Relaxed crystal structures

Ag2ZnIn2S5 (I-42d), relaxed in r2SCAN:
{"group": "I-42d", "cell": {"a": 5.753, "c": 56.808}, "sites": [["Zn", "4a", 0, 0, 0], ["Zn", "4b", 0, 0, 0.5], ["In", "8c", 0, 0, 0.0989], ["Ag", "8c", 0, 0, 0.2029], ["In", "8c", 0, 0, 0.2977], ["Ag", "8c", 0, 0, 0.4003], ["S", "16e", 0.2568, 0.245, 0.0215], ["S", "16e", 0.252, 0.7572, 0.0734], ["S", "8d", 0.2373, 0.25, 0.125]]}

Ag2CdIn2S5 (I-42d), relaxed in r2SCAN:
{"group": "I-42d", "cell": {"a": 5.894, "c": 57.03}, "sites": [["Cd", "4a", 0, 0, 0], ["Cd", "4b", 0, 0, 0.5], ["In", "8c", 0, 0, 0.0998], ["Ag", "8c", 0, 0, 0.1995], ["In", "8c", 0, 0, 0.3005], ["Ag", "8c", 0, 0, 0.3993], ["S", "16e", 0.2572, 0.2447, 0.0256], ["S", "16e", 0.2526, 0.7596, 0.0754], ["S", "8d", 0.2356, 0.25, 0.125]]}

Ag2CdSnSeS3 (Pc), relaxed in r2SCAN:
{"group": "Pn", "cell": {"a": 8.314, "b": 7.133, "c": 6.861, "beta": 90.27}, "sites": [["Ag", "2a", 0, 0.1763, 0], ["Ag", "2a", 0.2283, 0.3379, 0.4865], ["Cd", "2a", 0.755, 0.3259, 0.4958], ["Sn", "2a", -0.0018, 0.8279, 0.5067], ["S", "2a", -0.0028, 0.1471, 0.6267], ["Se", "2a", -0.0095, 0.8251, 0.1372], ["S", "2a", 0.2386, 0.6708, 0.6229], ["S", "2a", 0.7591, 0.6644, 0.6187]]}
